Relaxed structures: Pm-3m SrTl(100) on Fm-3m Cu(100)

5 cells of SrTl(100) on 13 of Cu(100), with [02-1] along [015]; the film is strained by +0.9% and +0.9% in the plane and −0.8% along its normal. The learned potential PET-MAD placed the film on the substrate, for up to three pairs of terminations. DFT then relaxed up to 6 Å on each side of the interface, with the rest of the substrate held and the rest of the film rigid, and the same atoms of each slab alone.

The interface (91 Cu, 15 Sr and 15 Tl atoms), relaxed in r2SCAN+rVV10:
121
Lattice="-7.5718 -5.0479 0 5.0479 -7.5718 0 0 0 35.84" pbc="T T F"
Cu -2.524 -10.097 6.801
Cu 0 -10.097 6.801
Cu -5.048 -7.573 6.801
Cu -2.524 -7.573 6.801
Cu 0 -7.573 6.801
Cu 2.524 -7.573 6.801
Cu -5.048 -5.049 6.801
Cu -2.524 -5.049 6.801
Cu 0 -5.049 6.801
Cu 2.524 -5.049 6.801
Cu -2.524 -2.525 6.801
Cu 0 -2.525 6.801
Cu 0 -0.001 6.801
Cu -1.263 -11.359 8.519
Cu -3.787 -8.835 8.519
Cu -1.263 -8.835 8.519
Cu 1.261 -8.835 8.519
Cu -6.31 -6.311 8.519
Cu -3.787 -6.311 8.519
Cu -1.263 -6.311 8.519
Cu 1.261 -6.311 8.519
Cu 3.785 -6.311 8.519
Cu -3.787 -3.787 8.519
Cu -1.263 -3.787 8.519
Cu 1.261 -3.787 8.519
Cu -1.263 -1.263 8.519
Cu -2.523 -10.095 10.296
Cu 0.001 -10.095 10.296
Cu -5.047 -7.571 10.296
Cu -2.523 -7.571 10.296
Cu 0.001 -7.571 10.296
Cu 2.525 -7.571 10.296
Cu -7.571 -5.047 10.296
Cu -5.047 -5.047 10.296
Cu -2.523 -5.047 10.296
Cu 0.001 -5.047 10.296
Cu 2.525 -5.047 10.296
Cu -2.523 -2.523 10.296
Cu 0.001 -2.523 10.296
Cu -1.262 -11.358 12.05
Cu -3.786 -8.834 12.05
Cu -1.262 -8.834 12.05
Cu 1.262 -8.834 12.05
Cu -6.31 -6.31 12.05
Cu -3.786 -6.31 12.05
Cu -1.262 -6.31 12.05
Cu 1.262 -6.31 12.05
Cu 3.786 -6.31 12.05
Cu -3.786 -3.786 12.05
Cu -1.262 -3.786 12.05
Cu 1.262 -3.786 12.05
Cu -1.262 -1.262 12.05
Cu -2.537 -10.083 13.822
Cu 0.004 -10.069 13.816
Cu -5.051 -7.598 13.815
Cu -2.51 -7.584 13.822
Cu 0.01 -7.562 13.838
Cu 2.514 -7.562 13.838
Cu 5.022 -7.568 13.815
Cu -2.498 -5.051 13.815
Cu 0.01 -5.058 13.838
Cu 2.514 -5.058 13.838
Cu -5.048 -5.048 13.814
Cu -2.512 -2.51 13.822
Cu -0.013 -2.537 13.822
Cu -1.277 -11.325 15.525
Cu -6.343 -6.325 15.524
Cu -3.77 -6.342 15.525
Cu -3.753 -3.77 15.525
Cu -3.79 -8.841 15.619
Cu -1.257 -8.826 15.62
Cu 1.278 -8.813 15.622
Cu -1.241 -6.326 15.621
Cu 3.765 -6.293 15.622
Cu -1.255 -3.79 15.619
Cu 1.246 -3.807 15.621
Cu -1.27 -1.257 15.62
Cu 1.263 -6.309 15.684
Cu -5.048 -5.049 17.192
Cu 0.058 -10.207 17.279
Cu -5.106 -7.462 17.275
Cu -2.635 -5.105 17.277
Cu -7.461 -4.989 17.277
Cu -2.547 -10.115 17.4
Cu -2.5 -7.551 17.4
Cu 0.013 -7.638 17.441
Cu 2.592 -7.558 17.444
Cu -0.068 -5.06 17.442
Cu 2.512 -4.979 17.445
Cu -2.544 -2.499 17.4
Cu 0.02 -2.547 17.4
Tl -0.985 -9.333 19.428
Tl -4.064 -8.318 19.43
Tl -1.767 -4.062 19.429
Tl -0.752 -0.983 19.429
Tl 1.259 -6.307 19.465
Sr -5.047 -5.04 20.231
Sr -3.474 -10.823 21.292
Sr 1.793 -9.142 21.294
Sr -1.574 -6.836 21.3
Sr 0.732 -3.47 21.297
Tl -0.802 -9.912 23.199
Tl -4.245 -7.749 23.202
Tl 1.264 -6.306 23.237
Tl -2.343 -4.24 23.202
Tl -0.18 -0.797 23.2
Sr -3.533 -10.596 25.123
Sr 2.02 -9.082 25.123
Sr -1.514 -7.063 25.123
Sr -5.047 -5.043 25.123
Sr 0.505 -3.529 25.123
Tl -0.756 -9.837 27.239
Tl -4.29 -7.817 27.239
Tl 1.263 -6.303 27.239
Tl -2.271 -4.284 27.239
Tl -0.252 -0.75 27.239
Sr -3.534 -10.599 29.051
Sr 2.018 -9.085 29.051
Sr -1.515 -7.066 29.051
Sr -5.049 -5.047 29.051
Sr 0.504 -3.532 29.051

The strained slab of Pm-3m SrTl(100) alone (15 Sr and 15 Tl atoms), relaxed in r2SCAN+rVV10:
30
Lattice="-7.5718 -5.0479 0 5.0479 -7.5718 0 0 0 24" pbc="T T F"
Tl -2.606 -4.507 7.012
Tl 1.787 -6 7.087
Tl -0.963 -10.163 7.27
Tl -4.085 -7.99 7.256
Tl -0.368 -0.349 7.251
Sr 1.986 -9.101 9.047
Sr -1.405 -7.044 9.125
Sr 0.439 -3.485 9.055
Sr -5.054 -5.13 9.27
Sr -3.512 -10.556 9.471
Tl -0.668 -9.81 11.124
Tl -4.306 -7.792 11.142
Tl 1.229 -6.311 11.117
Tl -2.249 -4.264 11.075
Tl -0.296 -0.837 11.116
Sr -3.53 -10.599 13.103
Sr 2.022 -9.085 13.103
Sr -1.511 -7.065 13.103
Sr -5.045 -5.046 13.103
Sr 0.508 -3.532 13.103
Tl -0.754 -9.839 15.219
Tl -4.287 -7.82 15.219
Tl 1.265 -6.306 15.219
Tl -2.268 -4.287 15.219
Tl -0.249 -0.753 15.219
Sr -3.532 -10.602 17.031
Sr 2.021 -9.088 17.031
Sr -1.513 -7.068 17.031
Sr -5.046 -5.049 17.031
Sr 0.507 -3.535 17.031

The interface (91 Cu, 15 Sr and 15 Tl atoms), relaxed in r2SCAN+rVV10:
121
Lattice="-7.5718 -5.0479 0 5.0479 -7.5718 0 0 0 38.4" pbc="T T F"
Cu -2.524 -10.097 7.679
Cu 0 -10.097 7.679
Cu -5.048 -7.573 7.679
Cu -2.524 -7.573 7.679
Cu 0 -7.573 7.679
Cu 2.524 -7.573 7.679
Cu -5.048 -5.049 7.679
Cu -2.524 -5.049 7.679
Cu 0 -5.049 7.679
Cu 2.524 -5.049 7.679
Cu -2.524 -2.525 7.679
Cu 0 -2.525 7.679
Cu 0 -0.001 7.679
Cu -1.263 -11.359 9.397
Cu -3.787 -8.835 9.397
Cu -1.263 -8.835 9.397
Cu 1.261 -8.835 9.397
Cu -6.31 -6.311 9.397
Cu -3.787 -6.311 9.397
Cu -1.263 -6.311 9.397
Cu 1.261 -6.311 9.397
Cu 3.785 -6.311 9.397
Cu -3.787 -3.787 9.397
Cu -1.263 -3.787 9.397
Cu 1.261 -3.787 9.397
Cu -1.263 -1.263 9.397
Cu -2.523 -10.095 11.175
Cu 0.001 -10.095 11.175
Cu -5.047 -7.571 11.175
Cu -2.523 -7.571 11.175
Cu 0.001 -7.571 11.175
Cu 2.525 -7.571 11.175
Cu -7.571 -5.047 11.175
Cu -5.047 -5.047 11.175
Cu -2.523 -5.047 11.175
Cu 0.001 -5.047 11.175
Cu 2.525 -5.047 11.175
Cu -2.523 -2.523 11.175
Cu 0.001 -2.523 11.175
Cu -1.262 -11.358 12.929
Cu -3.786 -8.834 12.929
Cu -1.262 -8.834 12.929
Cu 1.262 -8.834 12.929
Cu -6.31 -6.31 12.929
Cu -3.786 -6.31 12.929
Cu -1.262 -6.31 12.929
Cu 1.262 -6.31 12.929
Cu 3.786 -6.31 12.929
Cu -3.786 -3.786 12.929
Cu -1.262 -3.786 12.929
Cu 1.262 -3.786 12.929
Cu -1.262 -1.262 12.929
Cu -2.527 -10.094 14.707
Cu -0.003 -10.093 14.704
Cu -5.049 -7.575 14.708
Cu -2.527 -7.572 14.707
Cu -0.001 -7.57 14.704
Cu 2.527 -7.568 14.706
Cu 5.046 -7.57 14.705
Cu -5.05 -5.052 14.704
Cu -2.524 -5.053 14.704
Cu 0.005 -5.048 14.706
Cu 2.525 -5.046 14.709
Cu -2.522 -2.523 14.701
Cu 0.005 -2.527 14.706
Cu -1.262 -11.365 16.466
Cu -3.784 -8.831 16.5
Cu -1.278 -8.826 16.464
Cu 1.272 -8.826 16.456
Cu -6.315 -6.301 16.478
Cu -3.801 -6.321 16.465
Cu -1.247 -6.309 16.469
Cu 1.259 -6.314 16.483
Cu 3.789 -6.293 16.469
Cu -3.787 -3.784 16.451
Cu -1.266 -3.788 16.463
Cu 1.271 -3.797 16.471
Cu -1.255 -1.274 16.465
Cu 0.016 -10.082 18.108
Cu -2.55 -5.043 18.127
Cu -2.523 -12.591 18.217
Cu -5.079 -7.555 18.226
Cu 2.553 -7.596 18.158
Cu -2.509 -7.545 18.233
Cu -0.018 -2.561 18.174
Cu -2.509 -10.093 18.265
Cu -0.013 -7.586 18.261
Cu 0.016 -5.059 18.255
Cu 2.527 -5.054 18.252
Cu -5.047 -5.049 18.287
Cu -2.53 -2.527 18.311
Sr -0.306 -10.544 20.878
Sr -3.817 -8.533 20.852
Sr 1.706 -6.956 20.864
Sr -1.78 -4.967 20.874
Sr 0.24 -1.428 20.867
Tl -4.568 -5.738 22.85
Tl -2.559 -2.185 22.829
Tl -3.071 -11.287 22.863
Tl -1.049 -7.751 22.852
Tl 0.979 -4.205 22.868
Sr -0.283 -10.526 24.752
Sr -3.818 -8.505 24.755
Sr 1.728 -6.993 24.754
Sr -1.802 -4.967 24.753
Sr 0.217 -1.436 24.755
Tl -3.064 -11.28 26.662
Tl -1.044 -7.747 26.662
Tl -4.578 -5.728 26.662
Tl 0.975 -4.213 26.662
Tl -2.559 -2.194 26.662
Sr -0.286 -10.526 28.606
Sr -3.819 -8.507 28.606
Sr 1.733 -6.992 28.606
Sr -1.8 -4.973 28.606
Sr 0.219 -1.44 28.606
Tl -3.056 -11.287 30.53
Tl -1.037 -7.753 30.53
Tl -4.571 -5.734 30.53
Tl 0.982 -4.22 30.53
Tl -2.552 -2.201 30.53

The strained slab of Pm-3m SrTl(100) alone (15 Sr and 15 Tl atoms), relaxed in r2SCAN+rVV10:
30
Lattice="-7.5718 -5.0479 0 5.0479 -7.5718 0 0 0 23.04" pbc="T T F"
Sr -0.287 -10.529 6.735
Sr -3.815 -8.501 6.741
Sr 1.733 -6.987 6.731
Sr -1.801 -4.971 6.749
Sr 0.216 -1.444 6.74
Tl -3.064 -11.283 8.539
Tl -1.034 -7.753 8.545
Tl -4.583 -5.729 8.549
Tl 0.982 -4.217 8.549
Tl -2.564 -2.188 8.546
Sr -0.288 -10.527 10.618
Sr -3.817 -8.505 10.618
Sr 1.734 -6.99 10.618
Sr -1.801 -4.972 10.617
Sr 0.217 -1.44 10.617
Tl -3.063 -11.282 12.608
Tl -1.044 -7.748 12.608
Tl -4.577 -5.729 12.608
Tl 0.976 -4.215 12.608
Tl -2.558 -2.196 12.608
Sr -0.285 -10.527 14.551
Sr -3.818 -8.508 14.551
Sr 1.734 -6.994 14.551
Sr -1.799 -4.974 14.551
Sr 0.22 -1.441 14.551
Tl -3.056 -11.288 16.476
Tl -1.036 -7.755 16.476
Tl -4.57 -5.736 16.476
Tl 0.983 -4.221 16.476
Tl -2.551 -2.202 16.476
